Relaxed surfaces of GaAlO3 (C2/m)

Miller indices refer to the conventional cell with roughly a = 12.0 Å, b = 2.9 Å, c = 5.7 Å, beta = 104.0°. A slab's termination, or an adsorbate's site, needn't be the most stable one. Unless it was free, the lattice is the bulk crystal's, which may come from another functional.

A (100) slab (6 Al, 6 Ga and 18 O atoms), relaxed in r2SCAN+rVV10:
30
Lattice="2.9483 0 0 0 5.7145 0 0 0 29.59" pbc="T T F"
O 0 0.142 7.001
O 0 2.551 7.021
Al 1.474 1.343 7.27
Ga 0 4.209 7.864
O 1.474 4.218 8.976
O 1.474 1.319 9.072
Ga 0 1.357 10.138
Al 1.474 4.133 10.837
O 0 2.977 10.955
O 0 5.45 11.03
O 1.474 4.334 12.777
O 1.474 1.116 12.856
Al 0 5.653 12.947
Ga 1.474 2.728 13.718
O 0 2.768 14.8
O 0 5.551 14.79
Ga 1.474 5.592 15.872
Al 0 2.666 16.642
O 1.474 1.489 16.734
O 1.474 3.985 16.813
O 0 2.869 18.56
O 0 5.343 18.635
Al 1.474 4.187 18.753
Ga 0 1.248 19.452
O 1.474 1.286 20.518
O 1.474 4.101 20.614
Ga 0 4.111 21.726
Al 1.474 1.262 22.32
O 0 0.054 22.568
O 0 2.463 22.589
